Relaxed point defects in Sn3Ir2Te3 (R-3)

Each is one defect in a periodic cell, named by the atoms that it adds and removes. Nearby atoms may have rearranged, and its site needn't be the most stable one. Unless it was free, the lattice is the bulk crystal's, which may come from another functional.

Ir in place of one Te atom (Ir17Sn24Te23, charge -4, atomic moments summing to 0.8 μB), relaxed in r2SCAN+rVV10:
64
Lattice="-6.6188 -11.4641 0 -13.2376 0 0 0 -7.6428 -10.8278" pbc="T T T"
Sn -11.958 -13.317 -10.717
Sn -4.456 -11.494 -10.73
Sn -7.695 -9.616 -10.682
Sn -7.975 -13.115 -10.46
Sn -16.669 -18.434 -9.95
Sn -8.775 -16.608 -9.978
Sn -14.27 -10.739 -9.943
Ir -13.239 -15.295 -9.49
Ir -6.639 -15.263 -9.461
Ir -3.292 -9.547 -9.465
Ir -9.906 -9.444 -9.434
Te -4.353 -13.92 -9.187
Ir -10.062 -12.189 -9.226
Te -5.616 -8.23 -9.185
Te -10.94 -15.437 -8.183
Te -12.215 -9.701 -8.165
Te -2.241 -7.44 -8.175
Te -14.528 -17.144 -8.105
Te -14.212 -13.246 -8.115
Te -11.95 -5.735 -8.117
Te -7.627 -14.67 -7.084
Te -3.335 -10.731 -7.088
Te -8.889 -8.993 -7.062
Ir -16.546 -13.386 -6.805
Ir -9.946 -13.43 -6.836
Ir -13.234 -7.636 -6.778
Ir -6.598 -7.631 -6.785
Sn -12.152 -12.198 -6.389
Sn -4.446 -6.241 -6.35
Sn -9.826 -4.467 -6.324
Sn -8.744 -11.488 -5.613
Sn -5.55 -13.367 -5.509
Sn -5.499 -9.602 -5.508
Sn -14.334 -9.513 -5.357
Sn -11.053 -7.681 -5.337
Sn -14.315 -5.745 -5.332
Sn -10.029 -14.639 -4.526
Sn -15.431 -12.812 -4.495
Sn -7.659 -6.922 -4.506
Ir -13.236 -11.476 -4.082
Ir -6.61 -11.474 -4.086
Ir -9.919 -5.735 -4.046
Ir -3.338 -5.734 -4.038
Te -10.936 -10.142 -3.809
Te -16.522 -8.39 -3.786
Te -12.249 -4.446 -3.747
Te -7.887 -13.345 -2.697
Te -7.588 -9.425 -2.713
Te -5.662 -5.87 -2.683
Te -8.84 -3.655 -2.739
Te -5.336 -1.95 -2.717
Te -17.599 -11.73 -2.641
Te -14.239 -10.852 -1.684
Te -15.526 -5.17 -1.665
Te -9.974 -6.891 -1.641
Ir -9.923 -9.572 -1.417
Ir -16.568 -9.534 -1.408
Ir -13.237 -3.861 -1.365
Ir -6.625 -3.816 -1.326
Sn -9.833 -12.117 -0.938
Sn -5.587 -8.327 -0.904
Sn -10.928 -2.888 -0.668
Sn -12.183 -9.491 -0.154
Sn -15.395 -7.611 -0.119

Te in place of one Sn atom (Ir16Sn23Te25, charge -2), relaxed in r2SCAN+rVV10:
64
Lattice="-6.6188 -11.4641 0 -13.2376 0 0 0 -7.6428 -10.8278" pbc="T T T"
Sn -7.732 -13.328 -10.73
Sn -4.458 -11.478 -10.703
Sn -7.676 -9.584 -10.713
Sn -8.775 -16.647 -9.909
Sn -14.285 -10.733 -9.913
Sn -10.074 -6.992 -9.892
Ir -13.234 -15.278 -9.484
Ir -6.619 -15.282 -9.458
Ir -9.933 -9.544 -9.439
Ir -3.295 -9.527 -9.444
Te -4.329 -13.943 -9.179
Te -9.919 -12.204 -9.181
Te -5.614 -8.223 -9.184
Te -14.526 -17.145 -8.117
Te -10.971 -15.465 -8.1
Te -14.208 -13.228 -8.117
Te -12.262 -9.705 -8.124
Te -2.238 -7.442 -8.092
Te -11.982 -5.753 -8.059
Te -7.6 -14.655 -7.051
Te -3.365 -10.727 -7.076
Te -8.878 -9.014 -7.077
Ir -16.535 -13.379 -6.805
Ir -9.948 -13.36 -6.796
Ir -13.235 -7.722 -6.756
Ir -6.605 -7.627 -6.803
Sn -16.434 -15.921 -6.319
Sn -12.198 -12.198 -6.297
Sn -4.422 -6.292 -6.313
Sn -5.572 -13.316 -5.561
Sn -8.796 -11.447 -5.505
Sn -5.543 -9.61 -5.516
Sn -14.375 -9.536 -5.266
Sn -11.012 -7.688 -5.334
Te -14.044 -6.41 -4.592
Sn -3.31 -3.27 -4.562
Sn -15.401 -12.85 -4.515
Sn -7.637 -6.915 -4.512
Ir -6.635 -11.47 -4.063
Ir -13.243 -11.49 -4.012
Ir -3.329 -5.821 -4.007
Ir -9.881 -5.72 -4.034
Te -3.377 -8.47 -3.751
Te -12.102 -4.213 -3.756
Te -10.965 -10.102 -3.746
Te -7.913 -13.331 -2.69
Te -17.598 -11.683 -2.703
Te -7.598 -9.407 -2.696
Te -5.639 -5.873 -2.707
Te -8.885 -3.634 -2.693
Te -5.298 -1.99 -2.747
Te -9.963 -6.897 -1.663
Te -14.237 -10.884 -1.626
Te -15.539 -5.167 -1.628
Ir -16.571 -9.581 -1.365
Ir -9.919 -9.55 -1.372
Ir -13.231 -3.791 -1.362
Ir -6.611 -3.82 -1.34
Sn -9.828 -12.101 -0.908
Sn -5.581 -8.378 -0.897
Sn -11.068 -2.458 -0.892
Sn -12.17 -9.521 -0.098
Sn -15.403 -7.626 -0.107
Sn -12.136 -5.779 -0.12

Te in place of one Sn atom (Ir16Sn23Te25, charge +1, atomic moments summing to 0.8 μB), relaxed in r2SCAN+rVV10:
64
Lattice="-6.6188 -11.4641 0 -13.2376 0 0 0 -7.6428 -10.8278" pbc="T T T"
Sn -7.735 -13.342 -10.734
Sn -4.457 -11.509 -10.701
Sn -7.688 -9.611 -10.709
Sn -8.77 -16.665 -9.906
Sn -14.281 -10.757 -9.914
Sn -10.032 -7.015 -9.906
Ir -13.225 -15.31 -9.449
Ir -6.616 -15.295 -9.445
Ir -9.944 -9.557 -9.424
Ir -3.296 -9.569 -9.432
Te -17.552 -13.955 -9.164
Te -9.926 -12.211 -9.171
Te -5.624 -8.271 -9.164
Te -14.526 -17.174 -8.096
Te -10.962 -15.481 -8.083
Te -14.203 -13.249 -8.099
Te -12.272 -9.688 -8.102
Te -2.268 -7.486 -8.124
Te -11.949 -5.778 -8.11
Te -7.573 -14.444 -7.162
Te -3.329 -10.742 -7.051
Te -8.89 -9.014 -7.058
Ir -16.525 -13.395 -6.782
Ir -9.944 -13.372 -6.78
Ir -6.61 -7.649 -6.778
Ir -13.253 -7.66 -6.707
Sn -12.2 -12.198 -6.293
Sn -4.445 -6.306 -6.316
Sn -9.821 -4.475 -6.306
Sn -5.538 -13.304 -5.52
Sn -8.796 -11.436 -5.477
Sn -5.512 -9.618 -5.496
Sn -14.355 -9.548 -5.289
Sn -11.032 -7.715 -5.304
Te -14.279 -5.715 -5.322
Sn -15.391 -12.855 -4.494
Sn -7.656 -6.931 -4.498
Sn -3.397 -3.183 -4.491
Ir -13.238 -11.5 -4.007
Ir -6.618 -11.471 -4.034
Ir -3.266 -5.768 -4.02
Ir -9.924 -5.748 -4.02
Te -10.96 -10.129 -3.729
Te -16.519 -8.417 -3.74
Te -12.197 -4.442 -3.709
Te -7.902 -13.348 -2.687
Te -17.592 -11.666 -2.672
Te -7.587 -9.416 -2.672
Te -5.611 -5.887 -2.717
Te -8.879 -3.654 -2.701
Te -5.316 -1.974 -2.697
Te -14.226 -10.892 -1.623
Te -9.959 -6.925 -1.639
Te -15.519 -5.197 -1.616
Ir -16.544 -9.581 -1.364
Ir -9.911 -9.573 -1.362
Ir -13.232 -3.847 -1.38
Ir -6.607 -3.842 -1.347
Sn -5.557 -8.394 -0.884
Sn -11.085 -2.458 -0.879
Sn -3.195 -0.653 -0.881
Sn -12.165 -9.549 -0.08
Sn -15.389 -7.646 -0.079
Sn -12.13 -5.809 -0.081

Te in place of one Sn atom (Ir16Sn23Te25, charge -1, atomic moments summing to 0.7 μB), relaxed in r2SCAN+rVV10:
64
Lattice="-6.6188 -11.4641 0 -13.2376 0 0 0 -7.6428 -10.8278" pbc="T T T"
Sn -7.73 -13.321 -10.727
Sn -4.46 -11.476 -10.702
Sn -7.677 -9.572 -10.722
Sn -8.772 -16.646 -9.912
Sn -14.281 -10.721 -9.921
Sn -10.066 -6.992 -9.89
Ir -13.234 -15.28 -9.481
Ir -6.62 -15.277 -9.456
Ir -9.933 -9.543 -9.438
Ir -3.296 -9.531 -9.435
Te -4.329 -13.936 -9.177
Te -9.913 -12.202 -9.176
Te -5.614 -8.222 -9.178
Te -14.526 -17.144 -8.113
Te -10.97 -15.466 -8.102
Te -14.207 -13.223 -8.12
Te -12.262 -9.69 -8.123
Te -2.235 -7.44 -8.096
Te -11.985 -5.753 -8.067
Te -7.612 -14.66 -7.055
Te -3.365 -10.732 -7.073
Te -8.869 -9.008 -7.078
Ir -16.53 -13.381 -6.803
Ir -9.952 -13.36 -6.797
Ir -6.599 -7.616 -6.794
Ir -13.234 -7.696 -6.731
Sn -16.443 -15.922 -6.318
Sn -12.198 -12.2 -6.3
Sn -4.409 -6.286 -6.311
Sn -5.586 -13.312 -5.588
Sn -8.796 -11.445 -5.508
Sn -5.543 -9.608 -5.52
Sn -14.385 -9.578 -5.313
Sn -10.995 -7.704 -5.338
Te -14.038 -6.427 -4.556
Sn -3.322 -3.255 -4.557
Sn -15.405 -12.852 -4.509
Sn -7.644 -6.907 -4.509
Ir -6.63 -11.469 -4.065
Ir -13.244 -11.495 -4.015
Ir -3.308 -5.8 -4.001
Ir -9.9 -5.723 -4.034
Te -12.16 -4.296 -3.769
Te -10.963 -10.108 -3.746
Te -3.364 -8.466 -3.749
Te -7.912 -13.332 -2.7
Te -17.602 -11.677 -2.699
Te -7.592 -9.408 -2.696
Te -5.63 -5.869 -2.712
Te -8.879 -3.638 -2.7
Te -5.292 -1.981 -2.737
Te -9.958 -6.901 -1.659
Te -14.234 -10.872 -1.633
Te -15.545 -5.159 -1.61
Ir -16.571 -9.581 -1.365
Ir -9.915 -9.555 -1.375
Ir -13.231 -3.8 -1.376
Ir -6.61 -3.817 -1.345
Sn -5.58 -8.382 -0.889
Sn -11.073 -2.455 -0.89
Sn -3.203 -0.638 -0.899
Sn -12.168 -9.518 -0.102
Sn -15.404 -7.626 -0.104
Sn -12.133 -5.779 -0.114

Te in place of one Ir atom (Ir15Sn24Te25, charge +1), relaxed in r2SCAN+rVV10:
64
Lattice="-6.6188 -11.4641 0 -13.2376 0 0 0 -7.6428 -10.8278" pbc="T T T"
Sn -7.739 -13.322 -10.72
Sn -7.69 -9.56 -10.726
Sn -16.655 -18.463 -9.921
Sn -8.794 -16.64 -9.909
Sn -13.977 -11.003 -9.837
Te -3.2 -9.726 -9.683
Ir -13.253 -15.266 -9.464
Ir -6.626 -15.286 -9.44
Ir -9.948 -9.543 -9.449
Te -9.908 -12.191 -9.179
Te -5.784 -8.055 -9.224
Te -17.57 -13.972 -9.132
Te -14.563 -17.125 -8.102
Te -10.992 -15.448 -8.115
Te -12.241 -9.657 -8.087
Te -11.944 -5.764 -8.115
Te -14.198 -13.288 -8.027
Te -2.274 -7.25 -7.964
Te -7.616 -14.671 -7.062
Te -8.914 -8.983 -7.076
Ir -16.532 -13.401 -6.755
Ir -9.934 -13.361 -6.802
Te -16.516 -10.767 -6.774
Ir -6.655 -7.596 -6.784
Ir -13.222 -7.599 -6.716
Sn -12.167 -12.163 -6.282
Sn -4.511 -6.221 -6.286
Sn -9.828 -4.471 -6.305
Sn -5.563 -13.347 -5.509
Sn -8.781 -11.419 -5.527
Sn -5.537 -9.573 -5.502
Sn -11.05 -7.644 -5.314
Sn -14.32 -5.713 -5.312
Sn -14.31 -9.442 -5.23
Sn -10.026 -14.648 -4.541
Sn -15.417 -12.792 -4.473
Sn -7.702 -6.925 -4.512
Ir -6.629 -11.456 -4.064
Ir -13.234 -11.453 -4.018
Ir -9.925 -5.717 -4.019
Ir -3.338 -5.71 -4.02
Te -10.961 -10.078 -3.776
Te -12.226 -4.406 -3.781
Te -3.316 -8.36 -3.748
Te -5.391 -1.994 -2.789
Te -7.883 -13.37 -2.746
Te -17.609 -11.638 -2.699
Te -7.6 -9.405 -2.694
Te -5.675 -5.889 -2.747
Te -8.918 -3.631 -2.707
Te -14.247 -10.851 -1.66
Te -9.93 -6.884 -1.656
Te -15.441 -5.253 -1.701
Ir -16.574 -9.558 -1.381
Ir -9.933 -9.518 -1.395
Ir -13.194 -3.849 -1.403
Ir -6.655 -3.827 -1.373
Sn -9.908 -12.067 -1.238
Sn -5.588 -8.375 -0.889
Sn -11.064 -2.446 -0.92
Sn -12.205 -9.484 -0.122
Sn -15.404 -7.652 -0.087
Sn -12.091 -5.818 -0.111
Sn -4.444 -4.206 -0.129

Te in place of one Ir atom (Ir15Sn24Te25, charge +3), relaxed in r2SCAN+rVV10:
64
Lattice="-6.6188 -11.4641 0 -13.2376 0 0 0 -7.6428 -10.8278" pbc="T T T"
Sn -7.723 -13.312 -10.74
Sn -4.461 -11.491 -10.749
Sn -7.673 -9.59 -10.745
Sn -16.619 -18.481 -9.96
Sn -8.8 -16.612 -9.96
Sn -14.298 -10.774 -9.947
Ir -13.244 -15.291 -9.489
Ir -6.621 -15.274 -9.471
Ir -9.922 -9.574 -9.466
Ir -3.313 -9.553 -9.468
Te -4.324 -13.929 -9.188
Te -9.895 -12.224 -9.199
Te -5.632 -8.225 -9.203
Te -18.42 -17.079 -8.228
Te -12.206 -9.891 -8.219
Te -2.466 -7.417 -8.231
Te -14.518 -17.165 -8.135
Te -10.978 -15.459 -8.135
Te -14.223 -13.251 -8.125
Te -7.602 -14.623 -7.108
Te -3.396 -10.745 -7.108
Te -8.848 -9.046 -7.12
Ir -16.533 -13.372 -6.812
Ir -9.933 -13.389 -6.815
Ir -6.618 -7.63 -6.809
Te -13.245 -7.623 -6.446
Sn -16.371 -15.9 -6.308
Sn -12.206 -12.255 -6.314
Sn -4.514 -6.219 -6.302
Sn -5.532 -13.326 -5.512
Sn -8.775 -11.469 -5.521
Sn -5.539 -9.587 -5.505
Sn -14.642 -9.76 -5.226
Sn -10.695 -7.803 -5.229
Sn -1.136 -5.371 -5.213
Sn -10.074 -14.593 -4.502
Sn -15.418 -12.884 -4.503
Sn -7.604 -6.907 -4.5
Ir -6.62 -11.464 -4.065
Ir -13.248 -11.526 -4.023
Ir -9.873 -5.711 -4.025
Ir -3.361 -5.68 -4.016
Te -10.944 -10.195 -3.751
Te -12.185 -4.379 -3.75
Te -3.343 -8.346 -3.741
Te -7.912 -13.332 -2.711
Te -17.591 -11.652 -2.705
Te -7.592 -9.407 -2.707
Te -5.645 -5.864 -2.703
Te -8.878 -3.646 -2.704
Te -5.341 -1.958 -2.697
Te -14.235 -10.878 -1.642
Te -9.943 -6.894 -1.645
Te -15.538 -5.164 -1.644
Ir -16.554 -9.562 -1.405
Ir -9.923 -9.553 -1.414
Ir -13.238 -3.813 -1.402
Ir -6.623 -3.825 -1.37
Sn -9.835 -12.111 -0.93
Sn -5.573 -8.361 -0.924
Sn -11.075 -2.457 -0.921
Sn -12.177 -9.514 -0.128
Sn -15.41 -7.62 -0.114
Sn -12.141 -5.784 -0.114

Te in place of one Ir atom (Ir15Sn24Te25, charge -1), relaxed in r2SCAN+rVV10:
64
Lattice="-6.6188 -11.4641 0 -13.2376 0 0 0 -7.6428 -10.8278" pbc="T T T"
Sn -7.738 -13.291 -10.765
Sn -7.672 -9.539 -10.793
Sn -4.523 -11.448 -10.731
Sn -16.634 -18.468 -9.959
Sn -8.774 -16.596 -9.987
Sn -14.297 -10.695 -9.957
Ir -13.244 -15.266 -9.521
Ir -6.608 -15.234 -9.517
Ir -9.911 -9.562 -9.506
Ir -3.348 -9.52 -9.502
Te -4.339 -13.881 -9.229
Te -9.888 -12.206 -9.228
Te -5.649 -8.189 -9.234
Te -12.218 -9.809 -8.25
Te -18.386 -17.039 -8.211
Te -14.236 -13.209 -8.171
Te -2.496 -7.371 -8.245
Te -14.503 -17.133 -8.144
Te -10.979 -15.44 -8.147
Te -7.616 -14.73 -7.101
Te -3.414 -10.716 -7.145
Te -8.847 -9.027 -7.142
Ir -9.934 -13.368 -6.849
Ir -16.546 -13.342 -6.843
Ir -6.599 -7.598 -6.826
Sn -12.193 -12.211 -6.374
Te -13.347 -7.41 -6.352
Sn -16.389 -15.868 -6.339
Sn -4.423 -6.234 -6.303
Sn -5.617 -13.338 -5.632
Sn -8.787 -11.463 -5.551
Sn -5.576 -9.602 -5.564
Sn -14.589 -9.701 -5.289
Sn -10.764 -7.71 -5.297
Sn -3.269 -3.283 -4.617
Sn -15.418 -12.858 -4.544
Sn -7.61 -6.88 -4.531
Ir -13.248 -11.518 -4.074
Ir -6.626 -11.467 -4.105
Ir -3.333 -5.771 -3.958
Ir -9.844 -5.668 -4.046
Te -10.954 -10.149 -3.805
Te -3.449 -8.423 -3.766
Te -12.227 -4.386 -3.832
Sn -14.019 -6.613 -3.727
Te -5.282 -1.992 -2.797
Te -7.912 -13.323 -2.743
Te -17.605 -11.667 -2.735
Te -7.59 -9.406 -2.736
Te -5.664 -5.86 -2.715
Te -8.888 -3.597 -2.711
Te -14.225 -10.858 -1.692
Te -9.951 -6.871 -1.692
Te -2.375 -5.078 -1.585
Ir -16.573 -9.575 -1.412
Ir -9.922 -9.535 -1.44
Ir -13.247 -3.771 -1.406
Ir -6.634 -3.796 -1.394
Sn -9.855 -12.094 -0.968
Sn -5.58 -8.361 -0.934
Sn -11.082 -2.453 -0.931
Sn -12.173 -9.489 -0.161
Sn -15.405 -7.609 -0.158
Sn -12.15 -5.762 -0.16

Te in place of one Ir atom (Ir15Sn24Te25, charge -3), loosely relaxed in r2SCAN+rVV10:
64
Lattice="-6.6188 -11.4641 0 -13.2376 0 0 0 -7.6428 -10.8278" pbc="T T T"
Sn -7.72 -13.28 -10.753
Sn -4.444 -11.478 -10.775
Sn -7.693 -9.587 -10.762
Sn -8.774 -16.661 -9.975
Sn -14.245 -10.707 -9.954
Sn -16.691 -18.439 -9.945
Ir -13.24 -15.293 -9.547
Ir -6.613 -15.261 -9.528
Ir -9.956 -9.536 -9.48
Ir -3.285 -9.52 -9.521
Te -4.322 -13.928 -9.277
Te -5.626 -8.24 -9.259
Te -9.928 -12.194 -9.244
Te -18.592 -17.208 -8.171
Te -14.528 -17.151 -8.197
Te -10.975 -15.457 -8.199
Te -14.212 -13.229 -8.202
Te -2.235 -7.435 -8.182
Te -12.28 -9.622 -8.066
Te -7.62 -14.707 -7.127
Te -3.374 -10.723 -7.148
Te -8.902 -8.985 -7.13
Ir -16.545 -13.378 -6.888
Ir -9.95 -13.375 -6.87
Ir -6.61 -7.615 -6.873
Sn -16.467 -15.925 -6.42
Sn -12.202 -12.184 -6.389
Sn -4.416 -6.29 -6.431
Sn -5.586 -13.325 -5.658
Sn -8.804 -11.425 -5.604
Sn -5.541 -9.608 -5.61
Sn -14.333 -9.47 -5.342
Sn -11.206 -7.579 -5.254
Sn -14.12 -6.173 -5.116
Sn -9.984 -14.704 -4.626
Sn -15.416 -12.788 -4.613
Sn -7.674 -6.894 -4.609
Ir -6.631 -11.468 -4.151
Ir -13.243 -11.515 -4.088
Ir -3.311 -5.785 -4.117
Ir -9.88 -5.657 -4.075
Te -10.909 -10.14 -3.857
Te -3.427 -8.458 -3.832
Te -12.193 -4.315 -3.85
Te -7.926 -13.319 -2.784
Te -17.618 -11.684 -2.768
Te -7.567 -9.4 -2.774
Te -5.643 -5.863 -2.786
Te -8.859 -3.579 -2.769
Te -5.284 -1.982 -2.786
Te -13.219 -7.68 -2.742
Te -14.267 -10.961 -1.699
Te -9.85 -6.855 -1.703
Te -2.341 -5.115 -1.716
Ir -9.883 -9.547 -1.465
Ir -13.248 -3.771 -1.454
Ir -16.595 -9.607 -1.44
Ir -6.607 -3.807 -1.404
Sn -9.829 -12.092 -0.976
Sn -5.562 -8.36 -0.946
Sn -11.088 -2.451 -0.924
Sn -12.198 -9.498 -0.263
Sn -15.326 -7.634 -0.31
Sn -12.2 -5.874 -0.339

Te in place of one Ir atom (Ir15Sn24Te25, charge -5), relaxed in r2SCAN+rVV10:
64
Lattice="-6.6188 -11.4641 0 -13.2376 0 0 0 -7.6428 -10.8278" pbc="T T T"
Sn -4.449 -11.508 -10.768
Sn -7.684 -9.592 -10.758
Sn -7.726 -13.307 -10.75
Sn -8.764 -16.692 -9.954
Sn -16.687 -18.447 -9.95
Sn -14.25 -10.72 -9.946
Ir -13.235 -15.292 -9.552
Ir -6.615 -15.283 -9.511
Ir -9.948 -9.553 -9.504
Ir -3.307 -9.549 -9.514
Te -4.314 -13.954 -9.261
Te -9.921 -12.205 -9.255
Te -5.623 -8.236 -9.264
Te -14.521 -17.159 -8.198
Te -10.975 -15.462 -8.195
Te -14.215 -13.241 -8.195
Te -12.279 -9.647 -8.153
Te -2.256 -7.477 -8.171
Te -11.957 -5.775 -8.153
Te -7.613 -14.675 -7.12
Te -3.362 -10.732 -7.129
Te -8.9 -9.003 -7.124
Ir -16.536 -13.394 -6.871
Ir -9.951 -13.365 -6.871
Ir -6.601 -7.626 -6.872
Sn -16.453 -15.939 -6.39
Sn -12.198 -12.152 -6.404
Sn -4.433 -6.282 -6.405
Sn -5.56 -13.344 -5.609
Sn -8.785 -11.426 -5.599
Sn -5.521 -9.607 -5.602
Sn -14.196 -9.377 -5.328
Sn -11.289 -7.578 -5.29
Sn -14.255 -5.971 -5.314
Sn -9.994 -14.678 -4.616
Sn -15.392 -12.782 -4.606
Sn -7.712 -6.931 -4.61
Ir -13.22 -11.51 -4.087
Ir -6.618 -11.467 -4.142
Ir -9.894 -5.681 -4.07
Ir -3.352 -5.731 -4.09
Te -12.244 -4.318 -3.851
Te -10.863 -10.16 -3.845
Te -3.388 -8.436 -3.849
Te -7.925 -13.309 -2.77
Te -17.608 -11.678 -2.761
Te -7.56 -9.407 -2.762
Te -13.234 -7.645 -2.766
Te -5.696 -5.881 -2.777
Te -8.874 -3.576 -2.752
Te -5.284 -1.989 -2.76
Te -14.26 -10.961 -1.704
Te -9.85 -6.875 -1.701
Te -2.348 -5.108 -1.718
Ir -16.588 -9.602 -1.443
Ir -9.86 -9.569 -1.438
Ir -13.257 -3.762 -1.442
Ir -6.619 -3.823 -1.381
Sn -9.832 -12.106 -0.949
Sn -5.558 -8.345 -0.949
Sn -11.079 -2.467 -0.942
Sn -12.201 -5.873 -0.35
Sn -12.206 -9.456 -0.319
Sn -15.305 -7.632 -0.334

Te in place of one Ir atom (Ir15Sn24Te25, charge +2, atomic moments summing to 0.7 μB), relaxed in r2SCAN+rVV10:
64
Lattice="-6.6188 -11.4641 0 -13.2376 0 0 0 -7.6428 -10.8278" pbc="T T T"
Sn -4.456 -11.496 -10.756
Sn -7.728 -13.313 -10.744
Sn -7.677 -9.588 -10.749
Sn -16.626 -18.486 -9.952
Sn -8.786 -16.615 -9.958
Sn -14.305 -10.757 -9.952
Ir -13.242 -15.288 -9.49
Ir -6.615 -15.262 -9.472
Ir -9.921 -9.58 -9.466
Ir -3.328 -9.554 -9.47
Te -4.324 -13.914 -9.199
Te -9.887 -12.228 -9.199
Te -5.645 -8.238 -9.205
Te -18.394 -17.059 -8.211
Te -12.207 -9.907 -8.213
Te -2.498 -7.405 -8.221
Te -14.51 -17.167 -8.133
Te -10.978 -15.454 -8.132
Te -14.227 -13.244 -8.13
Te -7.598 -14.625 -7.107
Te -3.407 -10.744 -7.109
Te -8.846 -9.055 -7.118
Ir -16.537 -13.369 -6.815
Ir -9.928 -13.388 -6.812
Ir -6.621 -7.635 -6.807
Te -13.24 -7.629 -6.466
Sn -16.369 -15.899 -6.315
Sn -12.202 -12.252 -6.321
Sn -4.516 -6.221 -6.309
Sn -5.533 -13.328 -5.509
Sn -8.776 -11.468 -5.511
Sn -5.542 -9.59 -5.499
Sn -14.63 -9.756 -5.241
Sn -10.704 -7.785 -5.243
Sn -1.137 -5.39 -5.225
Sn -10.072 -14.6 -4.504
Sn -15.415 -12.885 -4.507
Sn -7.607 -6.907 -4.5
Ir -6.618 -11.466 -4.06
Ir -13.25 -11.532 -4.027
Ir -9.864 -5.706 -4.025
Ir -3.363 -5.683 -4.02
Te -10.946 -10.187 -3.754
Te -12.186 -4.386 -3.752
Te -3.341 -8.35 -3.744
Te -7.917 -13.33 -2.706
Te -17.59 -11.656 -2.701
Te -7.59 -9.409 -2.701
Te -5.646 -5.869 -2.703
Te -8.882 -3.635 -2.695
Te -5.331 -1.956 -2.692
Te -9.953 -6.895 -1.652
Te -15.53 -5.173 -1.65
Te -14.233 -10.875 -1.646
Ir -16.555 -9.567 -1.398
Ir -9.92 -9.552 -1.407
Ir -13.24 -3.811 -1.401
Ir -6.621 -3.826 -1.372
Sn -9.829 -12.101 -0.917
Sn -5.57 -8.367 -0.915
Sn -11.082 -2.456 -0.912
Sn -12.172 -9.519 -0.122
Sn -15.41 -7.624 -0.111
Sn -12.142 -5.779 -0.114

Te in place of one Ir atom (Ir15Sn24Te25, charge +4, atomic moments summing to 0.7 μB), relaxed in r2SCAN+rVV10:
64
Lattice="-6.6188 -11.4641 0 -13.2376 0 0 0 -7.6428 -10.8278" pbc="T T T"
Sn -7.718 -13.308 -10.746
Sn -4.464 -11.489 -10.748
Sn -7.686 -9.588 -10.74
Sn -16.617 -18.46 -9.961
Sn -8.804 -16.603 -9.962
Sn -14.325 -10.779 -9.976
Ir -13.239 -15.284 -9.488
Ir -6.619 -15.267 -9.472
Ir -3.312 -9.55 -9.463
Ir -9.941 -9.547 -9.449
Te -4.312 -13.934 -9.189
Te -9.906 -12.219 -9.19
Te -5.639 -8.223 -9.198
Te -18.427 -17.067 -8.227
Te -12.192 -9.93 -8.226
Te -2.482 -7.408 -8.242
Te -14.516 -17.153 -8.133
Te -10.975 -15.459 -8.136
Te -14.218 -13.239 -8.13
Te -7.596 -14.614 -7.115
Te -3.404 -10.742 -7.103
Te -8.844 -9.045 -7.11
Ir -16.531 -13.366 -6.813
Ir -9.93 -13.397 -6.811
Ir -6.625 -7.625 -6.808
Te -13.227 -7.684 -6.504
Sn -16.369 -15.893 -6.307
Sn -12.206 -12.304 -6.275
Sn -4.522 -6.217 -6.305
Sn -5.528 -13.321 -5.511
Sn -8.778 -11.473 -5.515
Sn -5.547 -9.586 -5.504
Sn -14.647 -9.78 -5.222
Sn -10.688 -7.804 -5.215
Sn -1.13 -5.359 -5.228
Sn -10.067 -14.6 -4.495
Sn -15.429 -12.883 -4.495
Sn -7.598 -6.896 -4.496
Ir -6.621 -11.464 -4.058
Ir -13.249 -11.537 -4.013
Ir -9.872 -5.706 -4.025
Ir -3.347 -5.701 -4.029
Te -12.177 -4.381 -3.75
Te -10.945 -10.2 -3.747
Te -3.343 -8.35 -3.745
Te -7.914 -13.332 -2.709
Te -17.591 -11.646 -2.705
Te -7.592 -9.404 -2.707
Te -5.635 -5.853 -2.701
Te -8.877 -3.645 -2.698
Te -5.337 -1.961 -2.689
Te -15.534 -5.169 -1.653
Te -14.238 -10.884 -1.637
Te -9.939 -6.89 -1.646
Ir -16.55 -9.557 -1.41
Ir -9.928 -9.548 -1.417
Ir -13.235 -3.816 -1.409
Ir -6.625 -3.817 -1.367
Sn -9.834 -12.107 -0.929
Sn -5.571 -8.363 -0.923
Sn -11.078 -2.445 -0.923
Sn -12.181 -9.513 -0.127
Sn -15.402 -7.618 -0.118
Sn -12.139 -5.789 -0.123
